Relaxed surfaces of Hf5O2 (C2/c)

Miller indices refer to the conventional cell with roughly a = 14.1 Å, b = 5.6 Å, c = 6.0 Å, beta = 104.8°. A slab's termination, or an adsorbate's site, needn't be the most stable one. Unless it was free, the lattice is the bulk crystal's, which may come from another functional.

A (510) slab with H added as an adsorbate (1 H, 40 Hf and 16 O atoms), relaxed in r2SCAN with the first 29 atoms held:
57
Lattice="6.007 0 0 -1.7778 15.5954 0 0 0 24.8192" pbc="T T F"
O 4.203 3.727 6.496
O 1.144 1.135 7.282
Hf -0.036 3.062 7.298
O 3.684 10.58 7.297
Hf 5.241 0.062 7.416
Hf 0.943 6.322 7.433
Hf 1.771 9.461 7.424
Hf 2.659 12.554 7.364
Hf 3.06 2.342 7.539
Hf 4.004 5.39 7.695
Hf -0.316 11.656 7.744
Hf 0.473 14.826 7.737
Hf 4.806 8.646 7.829
O 2.39 14.286 8.693
O 0.719 8.073 8.78
Hf 0.962 1.255 9.692
Hf 1.775 4.389 9.652
Hf 4.334 13.725 9.726
Hf 2.665 7.496 9.756
Hf 3.47 10.622 9.752
O 3.731 5.548 9.919
O -0.588 11.75 9.942
Hf 4.798 3.52 10.141
Hf 1.339 12.881 10.09
Hf 3.939 0.381 10.154
Hf -0.328 6.653 10.166
Hf 0.461 9.776 10.197
O 0.712 2.949 11.165
O 2.413 9.253 11.154
Hf 2.666 2.431 12.111
Hf 3.451 5.553 12.172
Hf 4.352 8.654 12.186
Hf -0.801 11.86 12.164
Hf -0.001 14.938 12.237
O 3.712 0.456 12.378
O -0.574 6.665 12.425
Hf 5.661 1.578 12.559
Hf 0.466 4.697 12.57
Hf 1.375 7.794 12.615
Hf 2.181 10.908 12.623
Hf 3.004 14.074 12.603
O 2.393 4.121 13.552
O -1.065 13.519 13.596
Hf 4.329 3.558 14.476
Hf -0.006 10.002 14.488
Hf 3.438 0.554 14.57
Hf 5.093 6.712 14.597
Hf 0.862 12.984 14.57
Hf 1.351 2.701 14.89
O 5.441 1.602 15.007
Hf 2.204 5.829 15.006
Hf 3.008 9.01 14.97
O 1.999 11.019 14.996
Hf 3.867 12.14 14.952
Hf -1.344 15.231 14.969
O 3.442 7.22 15.823
H -0.834 13.448 15.945

A (510) slab with H added as an adsorbate (1 H, 40 Hf and 16 O atoms), relaxed in r2SCAN with the first 29 atoms held:
57
Lattice="6.007 0 0 -1.7778 15.5954 0 0 0 24.8192" pbc="T T F"
O 4.203 3.727 6.496
O 1.144 1.135 7.282
Hf -0.036 3.062 7.298
O 3.684 10.58 7.297
Hf 5.241 0.062 7.416
Hf 0.943 6.322 7.433
Hf 1.771 9.461 7.424
Hf 2.659 12.554 7.364
Hf 3.06 2.342 7.539
Hf 4.004 5.39 7.695
Hf -0.316 11.656 7.744
Hf 0.473 14.826 7.737
Hf 4.806 8.646 7.829
O 2.39 14.286 8.693
O 0.719 8.073 8.78
Hf 0.962 1.255 9.692
Hf 1.775 4.389 9.652
Hf 4.334 13.725 9.726
Hf 2.665 7.496 9.756
Hf 3.47 10.622 9.752
O 3.731 5.548 9.919
O -0.588 11.75 9.942
Hf 4.798 3.52 10.141
Hf 1.339 12.881 10.09
Hf 3.939 0.381 10.154
Hf -0.328 6.653 10.166
Hf 0.461 9.776 10.197
O 0.712 2.949 11.165
O 2.413 9.253 11.154
Hf 2.663 2.426 12.11
Hf 3.445 5.553 12.17
Hf 4.349 8.654 12.188
Hf -0.796 11.883 12.163
Hf 0.002 14.939 12.212
O 3.711 0.461 12.403
O -0.581 6.667 12.422
Hf 5.656 1.576 12.562
Hf 0.457 4.697 12.568
Hf 1.37 7.798 12.615
Hf 2.204 10.916 12.625
Hf 3.005 14.065 12.597
O 2.381 4.12 13.549
O -1.044 13.527 13.655
Hf 4.32 3.566 14.467
Hf -0.007 10.005 14.471
Hf 3.404 0.515 14.599
Hf 5.085 6.701 14.595
Hf 0.872 12.967 14.607
Hf 1.335 2.698 14.871
Hf 3.882 12.114 14.927
O 5.408 1.592 14.981
Hf 2.196 5.828 15.009
Hf 2.999 9.011 14.972
O 1.975 11.034 15.006
Hf -1.312 15.247 14.957
H 0.517 14.692 15.686
O 3.437 7.222 15.82

A (112) slab with S added as an adsorbate (40 Hf, 16 O and 1 S atoms), relaxed in r2SCAN with the first 29 atoms held:
57
Lattice="7.5499 0 0 -2.7661 12.4372 0 0 0 24.7432" pbc="T T F"
O 0.941 5.184 6.49
O 1.278 1.148 7.267
Hf 6.594 1.411 7.343
O 4.726 6.194 7.306
Hf 2.479 6.291 7.256
Hf -1.653 11.377 7.333
Hf 4.516 3.953 7.407
Hf 0.44 8.887 7.431
Hf 1.395 3.442 7.532
Hf -0.587 5.946 7.635
Hf 2.894 10.992 7.708
Hf 3.459 1.016 7.776
Hf 4.907 8.416 7.766
O 5.035 2.268 8.7
O -1.157 9.74 8.723
Hf 6.614 3.588 9.648
Hf 1.05 1.065 9.687
Hf 4.533 6.048 9.722
Hf 2.462 8.55 9.682
Hf 0.434 11.009 9.672
O -0.796 5.798 9.86
O 2.665 10.815 9.927
Hf 5.536 0.616 10.127
Hf 3.478 3.123 10.125
Hf 1.448 5.625 10.119
Hf -0.659 8.055 10.128
Hf 4.876 10.576 10.097
O 7.049 1.932 11.125
O 2.996 6.863 11.118
Hf 3.156 0.744 12.109
Hf 1.048 3.174 12.114
Hf -0.983 5.67 12.115
Hf 4.506 8.178 12.113
Hf 2.402 10.661 12.145
O 4.602 10.422 12.32
O 3.289 2.996 12.381
Hf 0.016 0.244 12.54
Hf 5.514 2.763 12.523
Hf 3.415 5.213 12.59
Hf 1.442 7.741 12.554
Hf -0.706 10.214 12.577
O 5.003 6.532 13.533
O 0.893 11.496 13.504
Hf 5.131 0.38 14.502
Hf -0.979 7.793 14.461
Hf 4.384 10.212 14.54
Hf 3.079 2.848 14.592
Hf 1.09 5.367 14.715
Hf 5.516 4.871 14.838
O 5.286 2.662 14.923
Hf 3.446 7.372 14.901
Hf 1.382 9.832 14.88
Hf -0.633 12.31 14.854
Hf -0.027 2.529 15.023
O 1.208 7.642 14.979
O 1.559 3.607 15.734
S 7.328 0.096 15.842

A (112) slab with S added as an adsorbate (40 Hf, 16 O and 1 S atoms), relaxed in r2SCAN with the first 29 atoms held:
57
Lattice="7.5499 0 0 -2.7661 12.4372 0 0 0 24.7432" pbc="T T F"
O 0.941 5.184 6.49
O 1.278 1.148 7.267
Hf 6.594 1.411 7.343
O 4.726 6.194 7.306
Hf 2.479 6.291 7.256
Hf -1.653 11.377 7.333
Hf 4.516 3.953 7.407
Hf 0.44 8.887 7.431
Hf 1.395 3.442 7.532
Hf -0.587 5.946 7.635
Hf 2.894 10.992 7.708
Hf 3.459 1.016 7.776
Hf 4.907 8.416 7.766
O 5.035 2.268 8.7
O -1.157 9.74 8.723
Hf 6.614 3.588 9.648
Hf 1.05 1.065 9.687
Hf 4.533 6.048 9.722
Hf 2.462 8.55 9.682
Hf 0.434 11.009 9.672
O -0.796 5.798 9.86
O 2.665 10.815 9.927
Hf 5.536 0.616 10.127
Hf 3.478 3.123 10.125
Hf 1.448 5.625 10.119
Hf -0.659 8.055 10.128
Hf 4.876 10.576 10.097
O 7.049 1.932 11.125
O 2.996 6.863 11.118
Hf 3.158 0.738 12.101
Hf 1.057 3.166 12.125
Hf -0.995 5.692 12.129
Hf 4.5 8.195 12.136
Hf 2.393 10.655 12.141
O 4.606 10.409 12.316
O 3.306 2.99 12.376
Hf 5.524 2.746 12.519
Hf 1.44 7.725 12.533
Hf 0.023 0.239 12.551
Hf 3.447 5.199 12.61
Hf -0.722 10.227 12.577
O 5.001 6.534 13.538
O 0.871 11.493 13.509
Hf 5.143 0.367 14.461
Hf -0.955 7.762 14.494
Hf 4.329 10.311 14.532
Hf 3.082 2.833 14.587
Hf 1.094 5.31 14.6
Hf -0.727 12.365 14.797
O 5.329 2.597 14.927
Hf 5.53 4.797 14.896
Hf 3.38 7.406 14.924
O 1.198 7.637 14.943
Hf 1.348 9.877 14.915
Hf 0.039 2.484 15.012
O 1.568 3.616 15.739
S 5.169 6.72 16.497

A (100) slab with N added as an adsorbate (40 Hf, 1 N and 16 O atoms), relaxed in r2SCAN with the first 28 atoms held:
57
Lattice="5.6181 6.007 0 -5.6181 6.007 0 0 0 27.1824" pbc="T T F"
Hf 0.391 2.258 6.442
Hf -0.391 5.262 6.442
Hf 0.391 8.265 6.442
Hf -0.391 11.269 6.442
O 1.358 4.154 6.845
O -1.358 7.158 6.845
O 4.26 7.158 6.845
O 1.358 10.161 6.845
Hf -2.369 3.178 7.472
Hf -3.249 6.182 7.472
Hf 2.369 6.182 7.472
Hf -2.369 9.185 7.472
Hf -0.503 0.961 8.983
Hf 0.503 3.965 8.983
Hf -0.503 6.968 8.983
Hf 0.503 9.972 8.983
Hf -2.336 4.799 10.298
Hf 3.282 4.799 10.298
Hf -3.282 7.803 10.298
Hf 2.336 7.803 10.298
O 1.387 3.725 11.01
O -1.387 6.729 11.01
O 4.231 6.729 11.01
O 1.387 9.732 11.01
Hf -0.473 2.667 11.67
Hf -5.145 5.67 11.67
Hf 0.473 5.67 11.67
Hf -0.473 8.674 11.67
Hf 2.329 3.457 13.006
Hf -2.343 6.468 13.009
Hf 3.283 6.472 13.025
Hf 2.331 9.46 13.006
O -1.425 2.406 13.7
O -4.194 5.419 13.66
O 1.425 5.407 13.683
O -1.418 8.402 13.667
Hf -0.473 10.34 14.348
Hf 0.487 1.346 14.419
Hf -0.501 4.341 14.363
Hf 0.459 7.327 14.398
Hf -3.344 5.125 15.68
Hf 2.264 5.116 15.712
Hf -2.324 8.214 15.678
Hf 3.269 8.177 15.712
Hf 5.086 5.999 17.062
Hf -0.515 5.978 17.21
Hf 0.376 8.958 17.202
Hf 0.338 2.994 17.393
O -4.283 4.969 17.816
O 1.387 5.062 17.787
O -1.55 7.994 17.796
O -1.509 2.009 17.903
Hf -3.376 6.873 18.249
Hf -2.519 3.882 18.256
Hf 2.361 6.875 18.255
Hf 3.066 3.789 18.393
N 1.615 2.622 19.066

A (510) slab with N added as an adsorbate (40 Hf, 1 N and 16 O atoms), relaxed in r2SCAN with the first 29 atoms held:
57
Lattice="6.007 0 0 -1.7778 15.5954 0 0 0 24.8192" pbc="T T F"
O 4.203 3.727 6.496
O 1.144 1.135 7.282
Hf -0.036 3.062 7.298
O 3.684 10.58 7.297
Hf 5.241 0.062 7.416
Hf 0.943 6.322 7.433
Hf 1.771 9.461 7.424
Hf 2.659 12.554 7.364
Hf 3.06 2.342 7.539
Hf 4.004 5.39 7.695
Hf -0.316 11.656 7.744
Hf 0.473 14.826 7.737
Hf 4.806 8.646 7.829
O 2.39 14.286 8.693
O 0.719 8.073 8.78
Hf 0.962 1.255 9.692
Hf 1.775 4.389 9.652
Hf 4.334 13.725 9.726
Hf 2.665 7.496 9.756
Hf 3.47 10.622 9.752
O 3.731 5.548 9.919
O -0.588 11.75 9.942
Hf 4.798 3.52 10.141
Hf 1.339 12.881 10.09
Hf 3.939 0.381 10.154
Hf -0.328 6.653 10.166
Hf 0.461 9.776 10.197
O 0.712 2.949 11.165
O 2.413 9.253 11.154
Hf 2.669 2.431 12.119
Hf 3.445 5.565 12.199
Hf 4.342 8.673 12.167
Hf -0.81 11.869 12.155
Hf 0.006 14.928 12.239
O 3.711 0.444 12.377
O -0.571 6.669 12.433
Hf 5.661 1.57 12.567
Hf 0.472 4.689 12.573
Hf 1.39 7.821 12.589
Hf 2.204 10.941 12.617
Hf 3.017 14.061 12.61
O 2.395 4.129 13.588
O -1.058 13.507 13.638
Hf 4.343 3.515 14.473
Hf 0.022 9.93 14.466
Hf 3.449 0.536 14.578
Hf 5.152 6.843 14.603
Hf 0.86 12.926 14.582
N 1.057 7.872 14.844
Hf 1.372 2.699 14.9
Hf 3.897 12.084 14.942
O 5.452 1.607 15.037
Hf 2.195 5.912 14.989
Hf 2.94 8.961 14.993
O 1.987 10.983 15.032
Hf -1.315 15.219 14.958
O 3.592 7.181 15.863

A (510) slab with N added as an adsorbate (40 Hf, 1 N and 16 O atoms), relaxed in r2SCAN with the first 29 atoms held:
57
Lattice="6.007 0 0 -1.7778 15.5954 0 0 0 24.8192" pbc="T T F"
O 4.203 3.727 6.496
O 1.144 1.135 7.282
Hf -0.036 3.062 7.298
O 3.684 10.58 7.297
Hf 5.241 0.062 7.416
Hf 0.943 6.322 7.433
Hf 1.771 9.461 7.424
Hf 2.659 12.554 7.364
Hf 3.06 2.342 7.539
Hf 4.004 5.39 7.695
Hf -0.316 11.656 7.744
Hf 0.473 14.826 7.737
Hf 4.806 8.646 7.829
O 2.39 14.286 8.693
O 0.719 8.073 8.78
Hf 0.962 1.255 9.692
Hf 1.775 4.389 9.652
Hf 4.334 13.725 9.726
Hf 2.665 7.496 9.756
Hf 3.47 10.622 9.752
O 3.731 5.548 9.919
O -0.588 11.75 9.942
Hf 4.798 3.52 10.141
Hf 1.339 12.881 10.09
Hf 3.939 0.381 10.154
Hf -0.328 6.653 10.166
Hf 0.461 9.776 10.197
O 0.712 2.949 11.165
O 2.413 9.253 11.154
Hf 2.66 2.427 12.112
Hf 3.447 5.556 12.162
Hf 4.338 8.675 12.208
Hf -0.831 11.834 12.158
Hf -0.004 14.928 12.212
O 3.706 0.465 12.373
O -0.575 6.679 12.431
Hf 5.653 1.575 12.557
Hf 0.459 4.694 12.567
Hf 1.359 7.798 12.608
Hf 2.182 10.933 12.624
Hf 3.015 14.085 12.59
O 2.388 4.123 13.541
O -1.079 13.516 13.623
Hf 4.324 3.558 14.467
Hf 0.885 13.03 14.515
Hf 3.43 0.527 14.567
Hf 5.075 6.653 14.591
Hf 0.031 9.987 14.669
Hf 1.34 2.711 14.888
O 1.922 11.07 14.936
O 5.434 1.621 15.025
Hf 2.21 5.816 14.998
Hf 3.912 12.105 15.009
Hf -1.311 15.249 14.955
Hf 3.053 9.065 15.114
O 3.455 7.198 15.836
N 4.465 10.298 15.861

A (112) slab with N added as an adsorbate (40 Hf, 1 N and 16 O atoms), relaxed in r2SCAN with the first 29 atoms held:
57
Lattice="7.5499 0 0 -2.7661 12.4372 0 0 0 24.7432" pbc="T T F"
O 0.941 5.184 6.49
O 1.278 1.148 7.267
Hf 6.594 1.411 7.343
O 4.726 6.194 7.306
Hf 2.479 6.291 7.256
Hf -1.653 11.377 7.333
Hf 4.516 3.953 7.407
Hf 0.44 8.887 7.431
Hf 1.395 3.442 7.532
Hf -0.587 5.946 7.635
Hf 2.894 10.992 7.708
Hf 3.459 1.016 7.776
Hf 4.907 8.416 7.766
O 5.035 2.268 8.7
O -1.157 9.74 8.723
Hf 6.614 3.588 9.648
Hf 1.05 1.065 9.687
Hf 4.533 6.048 9.722
Hf 2.462 8.55 9.682
Hf 0.434 11.009 9.672
O -0.796 5.798 9.86
O 2.665 10.815 9.927
Hf 5.536 0.616 10.127
Hf 3.478 3.123 10.125
Hf 1.448 5.625 10.119
Hf -0.659 8.055 10.128
Hf 4.876 10.576 10.097
O 7.049 1.932 11.125
O 2.996 6.863 11.118
Hf 1.068 3.169 12.133
Hf -1.034 5.683 12.11
Hf 4.511 8.199 12.122
Hf 2.404 10.652 12.145
Hf 3.145 0.741 12.156
O 4.615 10.42 12.331
O 3.312 3.036 12.429
Hf 5.543 2.751 12.517
Hf 3.447 5.232 12.536
Hf 1.419 7.746 12.527
Hf 0.045 0.248 12.579
Hf -0.704 10.217 12.604
O 5.022 6.563 13.529
O 0.876 11.463 13.537
Hf 5.139 0.374 14.437
Hf 1.056 5.287 14.459
Hf -0.929 7.739 14.496
Hf 4.41 10.238 14.544
Hf 3.048 2.831 14.599
Hf 0.011 2.376 14.902
O 5.318 2.655 14.909
Hf 5.465 4.836 14.871
N 3.258 5.018 14.932
Hf 3.408 7.27 14.86
Hf 1.432 9.814 14.901
Hf -0.659 12.328 14.928
O 1.242 7.604 14.973
O 1.74 1.722 15.78

A (112) slab with N added as an adsorbate (40 Hf, 1 N and 16 O atoms), relaxed in r2SCAN with the first 29 atoms held:
57
Lattice="7.5499 0 0 -2.7661 12.4372 0 0 0 24.7432" pbc="T T F"
O 0.941 5.184 6.49
O 1.278 1.148 7.267
Hf 6.594 1.411 7.343
O 4.726 6.194 7.306
Hf 2.479 6.291 7.256
Hf -1.653 11.377 7.333
Hf 4.516 3.953 7.407
Hf 0.44 8.887 7.431
Hf 1.395 3.442 7.532
Hf -0.587 5.946 7.635
Hf 2.894 10.992 7.708
Hf 3.459 1.016 7.776
Hf 4.907 8.416 7.766
O 5.035 2.268 8.7
O -1.157 9.74 8.723
Hf 6.614 3.588 9.648
Hf 1.05 1.065 9.687
Hf 4.533 6.048 9.722
Hf 2.462 8.55 9.682
Hf 0.434 11.009 9.672
O -0.796 5.798 9.86
O 2.665 10.815 9.927
Hf 5.536 0.616 10.127
Hf 3.478 3.123 10.125
Hf 1.448 5.625 10.119
Hf -0.659 8.055 10.128
Hf 4.876 10.576 10.097
O 7.049 1.932 11.125
O 2.996 6.863 11.118
Hf 3.142 0.732 12.126
Hf 1.054 3.196 12.143
Hf -1 5.662 12.12
Hf 4.51 8.176 12.11
Hf 2.409 10.644 12.132
O 4.623 10.41 12.317
O 3.289 3.033 12.398
Hf 5.532 2.742 12.545
Hf 1.441 7.719 12.528
Hf 0.042 0.235 12.552
Hf 3.458 5.219 12.569
Hf -0.698 10.215 12.575
O 0.885 11.453 13.51
O 4.985 6.513 13.56
Hf 5.165 0.336 14.415
Hf -0.992 7.801 14.439
Hf 4.389 10.222 14.52
Hf 3.112 2.707 14.572
Hf 0.97 5.416 14.582
O 5.275 2.556 14.88
Hf 5.547 4.869 14.923
Hf 3.449 7.366 14.915
Hf 1.42 9.812 14.896
Hf 0.034 2.36 15.012
O 1.221 7.611 14.975
Hf -0.636 12.31 14.964
N 1.781 1.694 15.764
O -0.232 4.24 15.796

A (112) slab (40 Hf and 16 O atoms), relaxed in r2SCAN with the first 29 atoms held:
56
Lattice="7.5499 0 0 -2.7661 12.4372 0 0 0 24.7432" pbc="T T F"
O 0.941 5.184 6.49
O 1.278 1.148 7.267
Hf 6.594 1.411 7.343
O 4.726 6.194 7.306
Hf 2.479 6.291 7.256
Hf -1.653 11.377 7.333
Hf 4.516 3.953 7.407
Hf 0.44 8.887 7.431
Hf 1.395 3.442 7.532
Hf -0.587 5.946 7.635
Hf 2.894 10.992 7.708
Hf 3.459 1.016 7.776
Hf 4.907 8.416 7.766
O 5.035 2.268 8.7
O -1.157 9.74 8.723
Hf 6.614 3.588 9.648
Hf 1.05 1.065 9.687
Hf 4.533 6.048 9.722
Hf 2.462 8.55 9.682
Hf 0.434 11.009 9.672
O -0.796 5.798 9.86
O 2.665 10.815 9.927
Hf 5.536 0.616 10.127
Hf 3.478 3.123 10.125
Hf 1.448 5.625 10.119
Hf -0.659 8.055 10.128
Hf 4.876 10.576 10.097
O 7.049 1.932 11.125
O 2.996 6.863 11.118
Hf 3.144 0.737 12.14
Hf 1.068 3.183 12.138
Hf -1.02 5.685 12.114
Hf 4.511 8.182 12.111
Hf 2.401 10.645 12.144
O 4.62 10.412 12.324
O 3.303 3.022 12.393
Hf 5.537 2.741 12.527
Hf 1.443 7.734 12.538
Hf 0.042 0.249 12.572
Hf 3.469 5.214 12.555
Hf -0.701 10.22 12.583
O 0.874 11.47 13.537
O 4.991 6.529 13.55
Hf 5.158 0.345 14.441
Hf 0.985 5.364 14.453
Hf -0.971 7.756 14.478
Hf 4.385 10.23 14.533
Hf 3.122 2.734 14.565
Hf 0.021 2.37 14.908
O 5.336 2.633 14.92
Hf 5.534 4.845 14.874
Hf 3.432 7.343 14.885
Hf 1.407 9.819 14.909
Hf -0.666 12.32 14.927
O 1.223 7.611 14.967
O 1.739 1.713 15.769

A (112) slab with H added as an adsorbate (1 H, 40 Hf and 16 O atoms), relaxed in r2SCAN with the first 29 atoms held:
57
Lattice="7.5499 0 0 -2.7661 12.4372 0 0 0 24.7432" pbc="T T F"
O 0.941 5.184 6.49
O 1.278 1.148 7.267
Hf 6.594 1.411 7.343
O 4.726 6.194 7.306
Hf 2.479 6.291 7.256
Hf -1.653 11.377 7.333
Hf 4.516 3.953 7.407
Hf 0.44 8.887 7.431
Hf 1.395 3.442 7.532
Hf -0.587 5.946 7.635
Hf 2.894 10.992 7.708
Hf 3.459 1.016 7.776
Hf 4.907 8.416 7.766
O 5.035 2.268 8.7
O -1.157 9.74 8.723
Hf 6.614 3.588 9.648
Hf 1.05 1.065 9.687
Hf 4.533 6.048 9.722
Hf 2.462 8.55 9.682
Hf 0.434 11.009 9.672
O -0.796 5.798 9.86
O 2.665 10.815 9.927
Hf 5.536 0.616 10.127
Hf 3.478 3.123 10.125
Hf 1.448 5.625 10.119
Hf -0.659 8.055 10.128
Hf 4.876 10.576 10.097
O 7.049 1.932 11.125
O 2.996 6.863 11.118
Hf 3.145 0.737 12.144
Hf 1.071 3.183 12.138
Hf -1.016 5.687 12.114
Hf 4.512 8.177 12.108
Hf 2.4 10.647 12.143
O 4.62 10.419 12.326
O 3.304 3.018 12.392
Hf 5.54 2.737 12.527
Hf 3.475 5.205 12.544
Hf 0.048 0.247 12.569
Hf 1.461 7.737 12.551
Hf -0.701 10.218 12.567
O 4.983 6.524 13.56
O 0.865 11.457 13.551
Hf 5.156 0.345 14.444
Hf 1.001 5.368 14.448
Hf -0.973 7.764 14.472
Hf 4.413 10.233 14.509
Hf 3.126 2.735 14.564
Hf 0.022 2.377 14.909
O 5.338 2.627 14.925
Hf 5.541 4.84 14.88
Hf 3.45 7.31 14.885
Hf 1.373 9.83 14.902
Hf -0.678 12.323 14.929
O 1.215 7.608 14.959
H 3.137 9.16 15.75
O 1.738 1.72 15.769

A (112) slab with H added as an adsorbate (1 H, 40 Hf and 16 O atoms), relaxed in r2SCAN with the first 29 atoms held:
57
Lattice="7.5499 0 0 -2.7661 12.4372 0 0 0 24.7432" pbc="T T F"
O 0.941 5.184 6.49
O 1.278 1.148 7.267
Hf 6.594 1.411 7.343
O 4.726 6.194 7.306
Hf 2.479 6.291 7.256
Hf -1.653 11.377 7.333
Hf 4.516 3.953 7.407
Hf 0.44 8.887 7.431
Hf 1.395 3.442 7.532
Hf -0.587 5.946 7.635
Hf 2.894 10.992 7.708
Hf 3.459 1.016 7.776
Hf 4.907 8.416 7.766
O 5.035 2.268 8.7
O -1.157 9.74 8.723
Hf 6.614 3.588 9.648
Hf 1.05 1.065 9.687
Hf 4.533 6.048 9.722
Hf 2.462 8.55 9.682
Hf 0.434 11.009 9.672
O -0.796 5.798 9.86
O 2.665 10.815 9.927
Hf 5.536 0.616 10.127
Hf 3.478 3.123 10.125
Hf 1.448 5.625 10.119
Hf -0.659 8.055 10.128
Hf 4.876 10.576 10.097
O 7.049 1.932 11.125
O 2.996 6.863 11.118
Hf 3.143 0.738 12.14
Hf 1.073 3.179 12.137
Hf -1.017 5.688 12.121
Hf 4.503 8.194 12.116
Hf 2.397 10.658 12.139
O 4.615 10.408 12.321
O 3.309 3.02 12.394
Hf 5.54 2.737 12.525
Hf 1.447 7.737 12.532
Hf 0.037 0.249 12.578
Hf 3.472 5.213 12.558
Hf -0.71 10.218 12.584
O 4.99 6.538 13.517
O 0.867 11.464 13.532
Hf 5.156 0.338 14.444
Hf 0.991 5.353 14.442
Hf -0.987 7.764 14.472
Hf 4.359 10.245 14.531
Hf 3.117 2.733 14.564
Hf 0.019 2.376 14.909
O 5.34 2.659 14.908
Hf 5.512 4.846 14.885
Hf 3.421 7.33 14.896
O 1.231 7.599 14.946
Hf 1.39 9.814 14.904
Hf -0.672 12.316 14.927
O 1.737 1.709 15.766
H 5.183 6.685 15.871

A (100) slab with CO added as an adsorbate (1 C, 20 Hf and 9 O atoms), relaxed in RPBE with the first 20 atoms held:
30
Lattice="5.6915 0 0 0 6.0889 0 0 0 27.341" pbc="T T F"
Hf 0.39 2.268 6.446
Hf 5.302 5.312 6.446
O 4.306 1.133 6.816
O 1.385 4.177 6.816
Hf 2.396 0.156 7.521
Hf 3.296 3.201 7.521
Hf 5.197 0.944 9.014
Hf 0.495 3.989 9.014
Hf 2.365 1.79 10.349
Hf 3.326 4.835 10.349
O 4.289 0.704 11.072
O 1.403 3.749 11.072
Hf 5.211 2.676 11.738
Hf 0.481 5.721 11.738
Hf 3.327 0.432 13.103
Hf 2.365 3.476 13.103
O 4.248 2.404 13.769
O 1.443 5.448 13.769
Hf 0.48 1.318 14.492
Hf 5.211 4.362 14.492
Hf 3.388 2.096 15.839
Hf 2.378 5.224 15.81
Hf 0.579 3.011 17.236
Hf 5.334 0.002 17.473
O 1.581 5.005 17.94
O 4.36 2.06 17.971
Hf 3.334 3.829 18.454
Hf 2.611 0.744 18.579
C 4.416 5.61 19.279
O 3.38 5.327 20.124

A (100) slab with CO added as an adsorbate (1 C, 40 Hf and 17 O atoms), relaxed in r2SCAN with the first 28 atoms held:
58
Lattice="5.6181 6.007 0 -5.6181 6.007 0 0 0 27.1824" pbc="T T F"
Hf 0.391 2.258 6.442
Hf -0.391 5.262 6.442
Hf 0.391 8.265 6.442
Hf -0.391 11.269 6.442
O 1.358 4.154 6.845
O -1.358 7.158 6.845
O 4.26 7.158 6.845
O 1.358 10.161 6.845
Hf -2.369 3.178 7.472
Hf -3.249 6.182 7.472
Hf 2.369 6.182 7.472
Hf -2.369 9.185 7.472
Hf -0.503 0.961 8.983
Hf 0.503 3.965 8.983
Hf -0.503 6.968 8.983
Hf 0.503 9.972 8.983
Hf -2.336 4.799 10.298
Hf 3.282 4.799 10.298
Hf -3.282 7.803 10.298
Hf 2.336 7.803 10.298
O 1.387 3.725 11.01
O -1.387 6.729 11.01
O 4.231 6.729 11.01
O 1.387 9.732 11.01
Hf -0.473 2.667 11.67
Hf -5.145 5.67 11.67
Hf 0.473 5.67 11.67
Hf -0.473 8.674 11.67
Hf 2.34 3.468 13.012
Hf -2.337 6.453 13.005
Hf 3.294 6.461 13.012
Hf 2.337 9.467 13.024
O -1.42 2.413 13.682
O -4.203 5.398 13.68
O 1.426 5.41 13.683
O -1.433 8.413 13.675
Hf 0.488 7.343 14.339
Hf 0.468 1.324 14.363
Hf -0.473 4.347 14.393
Hf -0.471 10.338 14.406
Hf -3.277 5.206 15.699
Hf 2.336 5.18 15.693
Hf -2.283 8.098 15.704
Hf 3.358 8.148 15.724
Hf 0.529 8.999 17.12
Hf 0.555 2.94 17.156
Hf -0.375 6.018 17.269
Hf 5.285 5.986 17.259
O -1.337 8.052 17.747
O 1.536 4.938 17.824
O -4.07 5.002 17.798
O -1.376 1.965 17.916
Hf 3.305 3.863 18.199
Hf -2.378 3.793 18.347
Hf 2.46 6.846 18.267
Hf -3.004 6.808 18.412
C -1.237 5.535 19.083
O -2.28 5.31 19.925

A (510) slab with CO added as an adsorbate (1 C, 40 Hf and 17 O atoms), relaxed in r2SCAN with the first 29 atoms held:
58
Lattice="6.007 0 0 -1.7778 15.5954 0 0 0 24.8192" pbc="T T F"
O 4.203 3.727 6.496
O 1.144 1.135 7.282
Hf -0.036 3.062 7.298
O 3.684 10.58 7.297
Hf 5.241 0.062 7.416
Hf 0.943 6.322 7.433
Hf 1.771 9.461 7.424
Hf 2.659 12.554 7.364
Hf 3.06 2.342 7.539
Hf 4.004 5.39 7.695
Hf -0.316 11.656 7.744
Hf 0.473 14.826 7.737
Hf 4.806 8.646 7.829
O 2.39 14.286 8.693
O 0.719 8.073 8.78
Hf 0.962 1.255 9.692
Hf 1.775 4.389 9.652
Hf 4.334 13.725 9.726
Hf 2.665 7.496 9.756
Hf 3.47 10.622 9.752
O 3.731 5.548 9.919
O -0.588 11.75 9.942
Hf 4.798 3.52 10.141
Hf 1.339 12.881 10.09
Hf 3.939 0.381 10.154
Hf -0.328 6.653 10.166
Hf 0.461 9.776 10.197
O 0.712 2.949 11.165
O 2.413 9.253 11.154
Hf 2.664 2.411 12.119
Hf 3.438 5.557 12.154
Hf 4.339 8.698 12.166
Hf -0.813 11.816 12.153
Hf 0.01 14.911 12.23
O 3.722 0.444 12.38
O -0.604 6.658 12.43
Hf 5.669 1.558 12.556
Hf 0.44 4.691 12.607
Hf 2.154 10.943 12.618
Hf 3.021 14.057 12.584
Hf 1.361 7.813 12.655
O 2.457 4.106 13.515
O -1.037 13.489 13.614
Hf 4.357 3.563 14.535
Hf 3.464 0.501 14.576
Hf 0.879 12.955 14.574
Hf 5.155 6.753 14.671
Hf 0.027 9.857 14.777
Hf 1.343 2.703 14.888
Hf 3.896 12.13 14.896
Hf -1.304 15.202 14.947
O 5.462 1.558 14.984
Hf 2.116 5.789 14.958
Hf 3.149 9.147 14.991
O 1.982 11.048 15.024
C 0.239 4.651 15.122
O 4.874 8.478 15.834
O 0.361 5.827 16.067
